Relaxed structures from a DFT study of an adlayer of PF3 on Pt(111)

They can include metastable forms and reference structures, such as a clean host or a free molecule. Learned potentials proposed many of the starting structures, and made any amorphous part.

A slab (F3PPt76), relaxed in rev-vdW-DF2 with the first 38 atoms held:
80
Lattice="12.1874 0 0 -6.0937 10.5546 0 0 0 25" pbc="T T F"
Pt 0 0 6
Pt 4.811 0.555 6
Pt 9.622 1.111 6
Pt 2.245 1.667 6
Pt 7.056 2.222 6
Pt -0.321 2.777 6
Pt 4.49 3.333 6
Pt 9.301 3.889 6
Pt 1.924 4.444 6
Pt 6.735 5 6
Pt -0.641 5.555 6
Pt 4.169 6.111 6
Pt -3.207 6.666 6
Pt 1.604 7.222 6
Pt 6.414 7.777 6
Pt -0.962 8.333 6
Pt 3.849 8.888 6
Pt -3.528 9.444 6
Pt 1.283 9.999 6
Pt 3.207 0.37 8.283
Pt 8.018 0.926 8.283
Pt 0.641 1.481 8.283
Pt 5.452 2.037 8.283
Pt 10.263 2.592 8.283
Pt 2.886 3.148 8.283
Pt 7.697 3.703 8.283
Pt 0.321 4.259 8.283
Pt 5.132 4.814 8.283
Pt -2.245 5.37 8.283
Pt 2.566 5.925 8.283
Pt 7.377 6.481 8.283
Pt 0 7.036 8.283
Pt 4.811 7.592 8.283
Pt -2.566 8.147 8.283
Pt 2.245 8.703 8.283
Pt -5.132 9.258 8.283
Pt -0.321 9.814 8.283
Pt 4.49 10.369 8.283
Pt 1.606 0.187 10.535
Pt 6.415 0.738 10.539
Pt 11.234 1.295 10.535
Pt 3.851 1.849 10.54
Pt 8.662 2.405 10.539
Pt 6.092 3.519 10.534
Pt -1.279 4.07 10.541
Pt 8.342 5.182 10.539
Pt 5.772 6.289 10.535
Pt -1.594 6.846 10.535
Pt 3.209 7.404 10.541
Pt -4.166 7.959 10.535
Pt 0.643 8.509 10.534
Pt 5.455 9.07 10.541
Pt -1.922 9.625 10.541
Pt 2.888 10.181 10.54
Pt 1.296 2.981 10.585
Pt 3.509 4.625 10.587
Pt 0.979 5.719 10.588
Pt 0.006 0.002 12.834
Pt 4.822 0.553 12.836
Pt 9.621 1.113 12.832
Pt 2.261 1.626 12.827
Pt 7.073 2.223 12.833
Pt -0.345 2.757 12.826
Pt 4.536 3.318 12.827
Pt 9.3 3.894 12.836
Pt 6.747 5.003 12.835
Pt -0.675 5.575 12.828
Pt 4.209 6.144 12.824
Pt -3.209 6.677 12.833
Pt 1.607 7.272 12.828
Pt 6.433 7.785 12.833
Pt -0.956 8.339 12.835
Pt 3.86 8.9 12.837
Pt -3.52 9.436 12.834
Pt 1.288 10.015 12.834
Pt 1.931 4.45 13.018
P 1.934 4.45 15.169
F 1.409 3.183 15.921
F 3.297 4.63 15.913
F 1.099 5.542 15.915

A slab (F3PPt76), relaxed in rev-vdW-DF2 with the first 38 atoms held:
80
Lattice="12.1874 0 0 -6.0937 10.5546 0 0 0 25" pbc="T T F"
Pt 0 0 6
Pt 4.811 0.555 6
Pt 9.622 1.111 6
Pt 2.245 1.667 6
Pt 7.056 2.222 6
Pt -0.321 2.777 6
Pt 4.49 3.333 6
Pt 9.301 3.889 6
Pt 1.924 4.444 6
Pt 6.735 5 6
Pt -0.641 5.555 6
Pt 4.169 6.111 6
Pt -3.207 6.666 6
Pt 1.604 7.222 6
Pt 6.414 7.777 6
Pt -0.962 8.333 6
Pt 3.849 8.888 6
Pt -3.528 9.444 6
Pt 1.283 9.999 6
Pt 3.207 0.37 8.283
Pt 8.018 0.926 8.283
Pt 0.641 1.481 8.283
Pt 5.452 2.037 8.283
Pt 10.263 2.592 8.283
Pt 2.886 3.148 8.283
Pt 7.697 3.703 8.283
Pt 0.321 4.259 8.283
Pt 5.132 4.814 8.283
Pt -2.245 5.37 8.283
Pt 2.566 5.925 8.283
Pt 7.377 6.481 8.283
Pt 0 7.036 8.283
Pt 4.811 7.592 8.283
Pt -2.566 8.147 8.283
Pt 2.245 8.703 8.283
Pt -5.132 9.258 8.283
Pt -0.321 9.814 8.283
Pt 4.49 10.369 8.283
Pt 1.612 0.18 10.533
Pt 6.415 0.738 10.541
Pt 11.229 1.293 10.535
Pt 3.851 1.842 10.535
Pt 8.661 2.403 10.541
Pt 1.286 2.959 10.541
Pt 6.096 3.515 10.54
Pt -1.281 4.075 10.534
Pt 3.529 4.626 10.539
Pt 8.347 5.184 10.536
Pt 0.965 5.738 10.54
Pt 5.776 6.293 10.539
Pt 3.204 7.407 10.536
Pt -4.165 7.958 10.542
Pt 5.456 9.07 10.54
Pt 2.887 10.177 10.534
Pt -1.592 6.87 10.585
Pt 0.623 8.512 10.587
Pt -1.906 9.608 10.588
Pt -0.003 0.01 12.833
Pt 4.813 0.604 12.834
Pt 9.64 1.118 12.833
Pt 2.252 1.674 12.836
Pt 7.066 2.233 12.836
Pt -0.312 2.769 12.833
Pt 4.496 3.348 12.834
Pt 9.306 3.889 12.835
Pt 1.936 4.442 12.836
Pt 6.735 5.002 12.832
Pt -0.626 5.513 12.82
Pt 4.185 6.111 12.834
Pt -3.229 6.646 12.832
Pt 1.648 7.208 12.833
Pt 6.415 7.782 12.836
Pt 3.862 8.891 12.835
Pt -3.562 9.465 12.822
Pt 1.323 10.032 12.818
Pt -0.956 8.338 13.018
P -0.955 8.328 15.169
F -0.938 6.953 15.913
F -2.153 8.999 15.918
F 0.227 9.027 15.916

A slab (F3PPt76), relaxed in rev-vdW-DF2 with the first 38 atoms held:
80
Lattice="12.1874 0 0 -6.0937 10.5546 0 0 0 25" pbc="T T F"
Pt 0 0 6
Pt 4.811 0.555 6
Pt 9.622 1.111 6
Pt 2.245 1.667 6
Pt 7.056 2.222 6
Pt -0.321 2.777 6
Pt 4.49 3.333 6
Pt 9.301 3.889 6
Pt 1.924 4.444 6
Pt 6.735 5 6
Pt -0.641 5.555 6
Pt 4.169 6.111 6
Pt -3.207 6.666 6
Pt 1.604 7.222 6
Pt 6.414 7.777 6
Pt -0.962 8.333 6
Pt 3.849 8.888 6
Pt -3.528 9.444 6
Pt 1.283 9.999 6
Pt 3.207 0.37 8.283
Pt 8.018 0.926 8.283
Pt 0.641 1.481 8.283
Pt 5.452 2.037 8.283
Pt 10.263 2.592 8.283
Pt 2.886 3.148 8.283
Pt 7.697 3.703 8.283
Pt 0.321 4.259 8.283
Pt 5.132 4.814 8.283
Pt -2.245 5.37 8.283
Pt 2.566 5.925 8.283
Pt 7.377 6.481 8.283
Pt 0 7.036 8.283
Pt 4.811 7.592 8.283
Pt -2.566 8.147 8.283
Pt 2.245 8.703 8.283
Pt -5.132 9.258 8.283
Pt -0.321 9.814 8.283
Pt 4.49 10.369 8.283
Pt 1.606 0.184 10.536
Pt 11.226 1.294 10.537
Pt 3.853 1.853 10.538
Pt 1.273 2.963 10.538
Pt 3.529 4.626 10.537
Pt 0.955 5.738 10.536
Pt -1.601 6.854 10.537
Pt 3.217 7.398 10.537
Pt -4.165 7.96 10.537
Pt 0.648 8.526 10.537
Pt 5.46 9.059 10.54
Pt -1.913 9.638 10.54
Pt 2.893 10.181 10.537
Pt 6.434 0.769 10.568
Pt 8.659 2.412 10.562
Pt 6.105 3.518 10.562
Pt -1.312 4.071 10.569
Pt 8.339 5.177 10.562
Pt 5.794 6.266 10.568
Pt 0.016 0.004 12.829
Pt 4.824 0.57 12.835
Pt 9.652 1.087 12.821
Pt 2.246 1.672 12.828
Pt -0.317 2.784 12.835
Pt 4.463 3.339 12.822
Pt 1.921 4.457 12.828
Pt -0.634 5.565 12.834
Pt 4.177 6.116 12.835
Pt -3.184 6.708 12.82
Pt 1.612 7.229 12.827
Pt 6.425 7.781 12.836
Pt -0.946 8.348 12.83
Pt 3.86 8.884 12.832
Pt -3.52 9.461 12.829
Pt 1.296 10.007 12.833
Pt 9.322 3.898 12.946
Pt 6.736 5.018 12.947
Pt 7.06 2.217 12.95
P 7.709 3.719 14.774
F 8.517 2.627 15.618
F 6.36 3.562 15.617
F 8.248 4.963 15.619

A slab (F3PPt76), relaxed in rev-vdW-DF2 with the first 38 atoms held:
80
Lattice="12.1874 0 0 -6.0937 10.5546 0 0 0 25" pbc="T T F"
Pt 0 0 6
Pt 4.811 0.555 6
Pt 9.622 1.111 6
Pt 2.245 1.667 6
Pt 7.056 2.222 6
Pt -0.321 2.777 6
Pt 4.49 3.333 6
Pt 9.301 3.889 6
Pt 1.924 4.444 6
Pt 6.735 5 6
Pt -0.641 5.555 6
Pt 4.169 6.111 6
Pt -3.207 6.666 6
Pt 1.604 7.222 6
Pt 6.414 7.777 6
Pt -0.962 8.333 6
Pt 3.849 8.888 6
Pt -3.528 9.444 6
Pt 1.283 9.999 6
Pt 3.207 0.37 8.283
Pt 8.018 0.926 8.283
Pt 0.641 1.481 8.283
Pt 5.452 2.037 8.283
Pt 10.263 2.592 8.283
Pt 2.886 3.148 8.283
Pt 7.697 3.703 8.283
Pt 0.321 4.259 8.283
Pt 5.132 4.814 8.283
Pt -2.245 5.37 8.283
Pt 2.566 5.925 8.283
Pt 7.377 6.481 8.283
Pt 0 7.036 8.283
Pt 4.811 7.592 8.283
Pt -2.566 8.147 8.283
Pt 2.245 8.703 8.283
Pt -5.132 9.258 8.283
Pt -0.321 9.814 8.283
Pt 4.49 10.369 8.283
Pt 1.609 0.18 10.533
Pt 6.415 0.737 10.541
Pt 11.228 1.3 10.539
Pt 3.853 1.845 10.539
Pt 8.664 2.409 10.533
Pt 1.284 2.963 10.54
Pt 6.1 3.52 10.54
Pt 3.525 4.628 10.54
Pt 5.778 6.293 10.54
Pt 3.207 7.404 10.533
Pt 5.461 9.069 10.537
Pt 2.884 10.179 10.539
Pt -1.274 4.09 10.56
Pt 8.352 5.198 10.559
Pt 0.948 5.74 10.56
Pt -1.6 6.849 10.566
Pt -4.153 7.947 10.56
Pt 0.628 8.511 10.559
Pt -1.913 9.611 10.559
Pt 0 0.009 12.832
Pt 4.814 0.563 12.835
Pt 9.631 1.108 12.829
Pt 2.25 1.684 12.831
Pt 7.057 2.222 12.831
Pt -0.314 2.787 12.835
Pt 4.499 3.34 12.829
Pt 9.296 3.862 12.819
Pt 1.933 4.452 12.835
Pt 6.745 5.006 12.834
Pt 4.188 6.114 12.831
Pt 1.648 7.23 12.82
Pt 6.425 7.785 12.835
Pt 3.863 8.899 12.831
Pt -3.542 9.481 12.819
Pt 1.288 10.002 12.834
Pt -0.63 5.556 12.949
Pt -3.203 6.67 12.945
Pt -0.953 8.347 12.943
P -1.591 6.865 14.775
F -2.129 5.621 15.621
F -0.242 7.023 15.619
F -2.401 7.956 15.617

A slab (F3PPt76), relaxed in rev-vdW-DF2 with the first 38 atoms held:
80
Lattice="12.1874 0 0 -6.0937 10.5546 0 0 0 25" pbc="T T F"
Pt 0 0 6
Pt 4.811 0.555 6
Pt 9.622 1.111 6
Pt 2.245 1.667 6
Pt 7.056 2.222 6
Pt -0.321 2.777 6
Pt 4.49 3.333 6
Pt 9.301 3.889 6
Pt 1.924 4.444 6
Pt 6.735 5 6
Pt -0.641 5.555 6
Pt 4.169 6.111 6
Pt -3.207 6.666 6
Pt 1.604 7.222 6
Pt 6.414 7.777 6
Pt -0.962 8.333 6
Pt 3.849 8.888 6
Pt -3.528 9.444 6
Pt 1.283 9.999 6
Pt 3.207 0.37 8.283
Pt 8.018 0.926 8.283
Pt 0.641 1.481 8.283
Pt 5.452 2.037 8.283
Pt 10.263 2.592 8.283
Pt 2.886 3.148 8.283
Pt 7.697 3.703 8.283
Pt 0.321 4.259 8.283
Pt 5.132 4.814 8.283
Pt -2.245 5.37 8.283
Pt 2.566 5.925 8.283
Pt 7.377 6.481 8.283
Pt 0 7.036 8.283
Pt 4.811 7.592 8.283
Pt -2.566 8.147 8.283
Pt 2.245 8.703 8.283
Pt -5.132 9.258 8.283
Pt -0.321 9.814 8.283
Pt 4.49 10.369 8.283
Pt 1.607 0.183 10.539
Pt 11.224 1.289 10.536
Pt 3.858 1.845 10.536
Pt 8.662 2.404 10.541
Pt 1.287 2.959 10.536
Pt 6.094 3.51 10.533
Pt -1.28 4.069 10.541
Pt 3.53 4.625 10.541
Pt 8.34 5.181 10.539
Pt 0.965 5.743 10.537
Pt 5.773 6.294 10.539
Pt -1.596 6.849 10.533
Pt 3.209 7.404 10.541
Pt -4.166 7.96 10.539
Pt 5.451 9.074 10.533
Pt -1.92 9.626 10.541
Pt 6.431 0.719 10.588
Pt 0.656 8.535 10.585
Pt 2.867 10.181 10.587
Pt 0.013 0.004 12.835
Pt 4.78 0.576 12.835
Pt 9.66 1.142 12.831
Pt 2.244 1.677 12.834
Pt 7.058 2.274 12.821
Pt -0.303 2.784 12.833
Pt 4.495 3.34 12.835
Pt 9.312 3.899 12.836
Pt 1.932 4.437 12.834
Pt 6.74 5.017 12.833
Pt -0.636 5.555 12.835
Pt 4.179 6.108 12.836
Pt -3.208 6.668 12.831
Pt 1.618 7.183 12.834
Pt 6.432 7.778 12.833
Pt -0.988 8.311 12.819
Pt 3.896 8.873 12.821
Pt -3.528 9.45 12.836
Pt 1.289 10.005 13.018
P 1.288 9.996 15.169
F 7.017 0.765 15.917
F 0.323 9.017 15.915
F 2.617 9.649 15.915

A slab (F6P2Pt76), relaxed in rev-vdW-DF2 with the first 38 atoms held:
84
Lattice="12.1874 0 0 -6.0937 10.5546 0 0 0 25" pbc="T T F"
Pt 0 0 6
Pt 4.811 0.555 6
Pt 9.622 1.111 6
Pt 2.245 1.667 6
Pt 7.056 2.222 6
Pt -0.321 2.777 6
Pt 4.49 3.333 6
Pt 9.301 3.889 6
Pt 1.924 4.444 6
Pt 6.735 5 6
Pt -0.641 5.555 6
Pt 4.169 6.111 6
Pt -3.207 6.666 6
Pt 1.604 7.222 6
Pt 6.414 7.777 6
Pt -0.962 8.333 6
Pt 3.849 8.888 6
Pt -3.528 9.444 6
Pt 1.283 9.999 6
Pt 3.207 0.37 8.283
Pt 8.018 0.926 8.283
Pt 0.641 1.481 8.283
Pt 5.452 2.037 8.283
Pt 10.263 2.592 8.283
Pt 2.886 3.148 8.283
Pt 7.697 3.703 8.283
Pt 0.321 4.259 8.283
Pt 5.132 4.814 8.283
Pt -2.245 5.37 8.283
Pt 2.566 5.925 8.283
Pt 7.377 6.481 8.283
Pt 0 7.036 8.283
Pt 4.811 7.592 8.283
Pt -2.566 8.147 8.283
Pt 2.245 8.703 8.283
Pt -5.132 9.258 8.283
Pt -0.321 9.814 8.283
Pt 4.49 10.369 8.283
Pt 1.606 0.182 10.534
Pt 11.223 1.288 10.527
Pt 3.852 1.852 10.537
Pt 1.271 2.962 10.536
Pt 3.533 4.627 10.53
Pt 0.955 5.737 10.533
Pt -1.605 6.857 10.529
Pt 3.217 7.395 10.537
Pt 0.648 8.525 10.535
Pt -1.915 9.635 10.534
Pt 2.898 10.177 10.53
Pt 6.434 0.769 10.561
Pt 8.657 2.412 10.56
Pt 6.102 3.526 10.558
Pt -1.313 4.072 10.564
Pt 8.338 5.178 10.563
Pt 5.804 6.292 10.613
Pt -4.187 7.957 10.581
Pt 5.472 9.039 10.582
Pt 0.012 0.044 12.813
Pt 4.833 0.57 12.835
Pt 9.648 1.085 12.819
Pt 2.248 1.674 12.83
Pt -0.323 2.791 12.834
Pt 4.458 3.33 12.822
Pt 1.911 4.449 12.826
Pt -0.628 5.555 12.834
Pt 4.145 6.086 12.826
Pt -3.149 6.687 12.809
Pt 1.602 7.224 12.829
Pt -0.942 8.343 12.832
Pt 3.819 8.892 12.826
Pt -3.49 9.481 12.821
Pt 1.286 10.006 12.832
Pt 7.062 2.2 12.949
Pt 9.323 3.886 12.947
Pt 6.739 4.97 12.94
Pt 6.42 7.777 13.033
P 7.711 3.685 14.769
P 6.406 7.869 15.187
F 8.528 2.605 15.619
F 6.367 3.528 15.624
F 8.245 4.938 15.619
F -4.413 7.896 15.936
F 5.723 9.098 15.87
F 5.696 6.723 15.972

A slab (F6P2Pt76), relaxed in rev-vdW-DF2 with the first 38 atoms held:
84
Lattice="12.1874 0 0 -6.0937 10.5546 0 0 0 25" pbc="T T F"
Pt 0 0 6
Pt 4.811 0.555 6
Pt 9.622 1.111 6
Pt 2.245 1.667 6
Pt 7.056 2.222 6
Pt -0.321 2.777 6
Pt 4.49 3.333 6
Pt 9.301 3.889 6
Pt 1.924 4.444 6
Pt 6.735 5 6
Pt -0.641 5.555 6
Pt 4.169 6.111 6
Pt -3.207 6.666 6
Pt 1.604 7.222 6
Pt 6.414 7.777 6
Pt -0.962 8.333 6
Pt 3.849 8.888 6
Pt -3.528 9.444 6
Pt 1.283 9.999 6
Pt 3.207 0.37 8.283
Pt 8.018 0.926 8.283
Pt 0.641 1.481 8.283
Pt 5.452 2.037 8.283
Pt 10.263 2.592 8.283
Pt 2.886 3.148 8.283
Pt 7.697 3.703 8.283
Pt 0.321 4.259 8.283
Pt 5.132 4.814 8.283
Pt -2.245 5.37 8.283
Pt 2.566 5.925 8.283
Pt 7.377 6.481 8.283
Pt 0 7.036 8.283
Pt 4.811 7.592 8.283
Pt -2.566 8.147 8.283
Pt 2.245 8.703 8.283
Pt -5.132 9.258 8.283
Pt -0.321 9.814 8.283
Pt 4.49 10.369 8.283
Pt 6.423 0.736 10.531
Pt 3.849 1.843 10.53
Pt 1.281 2.962 10.529
Pt 6.099 3.513 10.533
Pt 3.532 4.624 10.538
Pt 0.961 5.732 10.532
Pt 5.782 6.292 10.526
Pt -1.603 6.846 10.537
Pt 3.218 7.404 10.529
Pt -4.167 7.953 10.532
Pt 0.643 8.512 10.537
Pt -1.928 9.627 10.532
Pt 2.89 10.183 10.533
Pt 1.581 0.178 10.582
Pt 11.241 1.275 10.585
Pt 8.678 2.421 10.574
Pt -1.303 4.062 10.579
Pt 8.356 5.161 10.585
Pt 5.464 9.089 10.582
Pt 4.815 0.55 12.832
Pt 9.589 1.081 12.814
Pt 2.291 1.692 12.815
Pt 7.021 2.2 12.82
Pt -0.275 2.803 12.818
Pt 4.5 3.336 12.832
Pt 1.942 4.45 12.834
Pt 6.704 4.997 12.827
Pt -0.603 5.59 12.827
Pt 4.167 6.112 12.832
Pt -3.198 6.704 12.823
Pt 1.613 7.221 12.828
Pt 6.426 7.732 12.819
Pt -0.944 8.334 12.834
Pt 3.825 8.855 12.83
Pt -3.485 9.439 12.829
Pt 1.278 9.994 12.833
Pt 9.308 3.892 13.018
Pt -6.084 10.547 13.018
P 9.297 3.899 15.168
P 6.107 10.527 15.168
F 1.236 0.592 15.921
F 11.048 0.718 15.924
F 8.558 2.744 15.92
F -1.52 3.845 15.922
F 8.659 5.12 15.91
F 6.033 9.153 15.912

A slab (F6P2Pt76), relaxed in rev-vdW-DF2 with the first 38 atoms held:
84
Lattice="12.1874 0 0 -6.0937 10.5546 0 0 0 25" pbc="T T F"
Pt 0 0 6
Pt 4.811 0.555 6
Pt 9.622 1.111 6
Pt 2.245 1.667 6
Pt 7.056 2.222 6
Pt -0.321 2.777 6
Pt 4.49 3.333 6
Pt 9.301 3.889 6
Pt 1.924 4.444 6
Pt 6.735 5 6
Pt -0.641 5.555 6
Pt 4.169 6.111 6
Pt -3.207 6.666 6
Pt 1.604 7.222 6
Pt 6.414 7.777 6
Pt -0.962 8.333 6
Pt 3.849 8.888 6
Pt -3.528 9.444 6
Pt 1.283 9.999 6
Pt 3.207 0.37 8.283
Pt 8.018 0.926 8.283
Pt 0.641 1.481 8.283
Pt 5.452 2.037 8.283
Pt 10.263 2.592 8.283
Pt 2.886 3.148 8.283
Pt 7.697 3.703 8.283
Pt 0.321 4.259 8.283
Pt 5.132 4.814 8.283
Pt -2.245 5.37 8.283
Pt 2.566 5.925 8.283
Pt 7.377 6.481 8.283
Pt 0 7.036 8.283
Pt 4.811 7.592 8.283
Pt -2.566 8.147 8.283
Pt 2.245 8.703 8.283
Pt -5.132 9.258 8.283
Pt -0.321 9.814 8.283
Pt 4.49 10.369 8.283
Pt 6.416 0.742 10.534
Pt 3.848 1.844 10.53
Pt 8.671 2.412 10.527
Pt 1.29 2.946 10.538
Pt 6.106 3.526 10.532
Pt -1.276 4.062 10.528
Pt 3.53 4.625 10.534
Pt 0.961 5.735 10.533
Pt 5.775 6.3 10.529
Pt 3.201 7.407 10.53
Pt 2.88 10.178 10.534
Pt 1.597 0.151 10.615
Pt 11.25 1.268 10.578
Pt 8.358 5.209 10.563
Pt -1.608 6.855 10.559
Pt -4.161 7.959 10.562
Pt 0.61 8.514 10.562
Pt 5.461 9.088 10.58
Pt -1.934 9.625 10.555
Pt 4.839 0.59 12.818
Pt 9.589 1.126 12.809
Pt 2.287 1.688 12.826
Pt 7.062 2.238 12.825
Pt -0.314 2.809 12.824
Pt 4.509 3.347 12.826
Pt 9.313 3.893 12.831
Pt 1.942 4.447 12.829
Pt 6.749 4.997 12.832
Pt -0.614 5.536 12.817
Pt 4.166 6.106 12.826
Pt 1.598 7.22 12.83
Pt 6.393 7.733 12.811
Pt 3.816 8.869 12.821
Pt 1.281 10.003 12.833
Pt -0.933 8.33 12.942
Pt -3.489 9.439 12.938
Pt 0.008 0.001 13.027
Pt -3.199 6.647 12.951
P -2.524 8.149 14.766
P 12.107 0.035 15.181
F -1.728 7.054 15.616
F -3.879 7.998 15.616
F -1.988 9.391 15.622
F 11.117 1.032 15.864
F 5.609 9.282 15.929
F 1.219 0.399 15.964

A slab (F6P2Pt76), relaxed in rev-vdW-DF2 with the first 38 atoms held:
84
Lattice="12.1874 0 0 -6.0937 10.5546 0 0 0 25" pbc="T T F"
Pt 0 0 6
Pt 4.811 0.555 6
Pt 9.622 1.111 6
Pt 2.245 1.667 6
Pt 7.056 2.222 6
Pt -0.321 2.777 6
Pt 4.49 3.333 6
Pt 9.301 3.889 6
Pt 1.924 4.444 6
Pt 6.735 5 6
Pt -0.641 5.555 6
Pt 4.169 6.111 6
Pt -3.207 6.666 6
Pt 1.604 7.222 6
Pt 6.414 7.777 6
Pt -0.962 8.333 6
Pt 3.849 8.888 6
Pt -3.528 9.444 6
Pt 1.283 9.999 6
Pt 3.207 0.37 8.283
Pt 8.018 0.926 8.283
Pt 0.641 1.481 8.283
Pt 5.452 2.037 8.283
Pt 10.263 2.592 8.283
Pt 2.886 3.148 8.283
Pt 7.697 3.703 8.283
Pt 0.321 4.259 8.283
Pt 5.132 4.814 8.283
Pt -2.245 5.37 8.283
Pt 2.566 5.925 8.283
Pt 7.377 6.481 8.283
Pt 0 7.036 8.283
Pt 4.811 7.592 8.283
Pt -2.566 8.147 8.283
Pt 2.245 8.703 8.283
Pt -5.132 9.258 8.283
Pt -0.321 9.814 8.283
Pt 4.49 10.369 8.283
Pt 6.423 0.739 10.532
Pt 3.848 1.843 10.533
Pt 1.282 2.961 10.53
Pt 6.099 3.512 10.534
Pt 3.533 4.624 10.538
Pt 0.962 5.731 10.53
Pt 5.783 6.295 10.528
Pt -1.604 6.848 10.536
Pt 3.217 7.403 10.526
Pt -4.168 7.952 10.534
Pt 0.644 8.513 10.537
Pt -1.926 9.628 10.529
Pt 2.889 10.184 10.531
Pt 1.582 0.18 10.582
Pt 11.241 1.274 10.585
Pt 8.678 2.421 10.577
Pt -1.304 4.063 10.575
Pt 8.356 5.161 10.585
Pt 5.466 9.088 10.582
Pt 4.816 0.551 12.832
Pt 9.595 1.078 12.82
Pt 2.29 1.689 12.827
Pt 7.024 2.201 12.828
Pt -0.276 2.808 12.811
Pt 4.499 3.335 12.833
Pt 1.943 4.45 12.834
Pt 6.702 5 12.822
Pt -0.603 5.593 12.82
Pt 4.167 6.112 12.831
Pt -3.199 6.702 12.83
Pt 1.613 7.22 12.827
Pt 6.425 7.737 12.832
Pt -0.942 8.334 12.833
Pt 3.823 8.853 12.816
Pt -3.481 9.437 12.818
Pt 1.278 9.996 12.833
Pt 9.305 3.891 13.017
Pt -6.081 10.548 13.018
P 9.296 3.899 15.167
P 6.104 10.528 15.167
F -0.343 1.3 15.924
F 8.951 2.571 15.921
F -1.571 4.271 15.92
F 8.312 4.863 15.909
F 5.131 9.558 15.914
F -4.757 10.17 15.917

A slab (F9P3Pt76), relaxed in rev-vdW-DF2 with the first 38 atoms held:
88
Lattice="12.1874 0 0 -6.0937 10.5546 0 0 0 25" pbc="T T F"
Pt 0 0 6
Pt 4.811 0.555 6
Pt 9.622 1.111 6
Pt 2.245 1.667 6
Pt 7.056 2.222 6
Pt -0.321 2.777 6
Pt 4.49 3.333 6
Pt 9.301 3.889 6
Pt 1.924 4.444 6
Pt 6.735 5 6
Pt -0.641 5.555 6
Pt 4.169 6.111 6
Pt -3.207 6.666 6
Pt 1.604 7.222 6
Pt 6.414 7.777 6
Pt -0.962 8.333 6
Pt 3.849 8.888 6
Pt -3.528 9.444 6
Pt 1.283 9.999 6
Pt 3.207 0.37 8.283
Pt 8.018 0.926 8.283
Pt 0.641 1.481 8.283
Pt 5.452 2.037 8.283
Pt 10.263 2.592 8.283
Pt 2.886 3.148 8.283
Pt 7.697 3.703 8.283
Pt 0.321 4.259 8.283
Pt 5.132 4.814 8.283
Pt -2.245 5.37 8.283
Pt 2.566 5.925 8.283
Pt 7.377 6.481 8.283
Pt 0 7.036 8.283
Pt 4.811 7.592 8.283
Pt -2.566 8.147 8.283
Pt 2.245 8.703 8.283
Pt -5.132 9.258 8.283
Pt -0.321 9.814 8.283
Pt 4.49 10.369 8.283
Pt -1.289 4.075 10.524
Pt -1.589 6.848 10.527
Pt 3.219 7.398 10.524
Pt -4.166 7.97 10.528
Pt 5.459 9.076 10.525
Pt -1.918 9.627 10.53
Pt 1.609 0.215 10.56
Pt 6.419 0.748 10.553
Pt 11.193 1.296 10.556
Pt 3.855 1.857 10.552
Pt 8.643 2.403 10.559
Pt 1.285 2.959 10.552
Pt 6.095 3.517 10.645
Pt 3.537 4.612 10.556
Pt 8.31 5.177 10.572
Pt 0.985 5.719 10.556
Pt 5.791 6.267 10.576
Pt 0.664 8.531 10.555
Pt 2.88 10.188 10.552
Pt 0.003 0.015 12.831
Pt 4.801 0.517 12.807
Pt -0.345 2.771 12.817
Pt 9.343 3.911 12.803
Pt -0.626 5.558 12.827
Pt 4.155 6.143 12.806
Pt -3.174 6.699 12.806
Pt 1.607 7.221 12.832
Pt 6.431 7.819 12.81
Pt -0.939 8.329 12.828
Pt 3.875 8.868 12.811
Pt -3.522 9.447 12.826
Pt 9.637 1.097 12.932
Pt 2.228 1.652 12.942
Pt 7.059 2.183 12.942
Pt 4.468 3.306 12.937
Pt 1.91 4.451 12.931
Pt 1.292 9.969 12.941
Pt 6.734 4.986 13.042
P 8.042 0.909 14.771
P 2.862 3.144 14.768
P 6.796 5.127 15.198
F 6.702 0.755 15.627
F 3.667 2.064 15.627
F 8.597 2.154 15.615
F 1.508 2.997 15.604
F 3.392 4.402 15.61
F 2.762 10.372 15.606
F 8.184 5.333 15.881
F 5.998 6.283 15.879
F 6.271 3.923 16.031
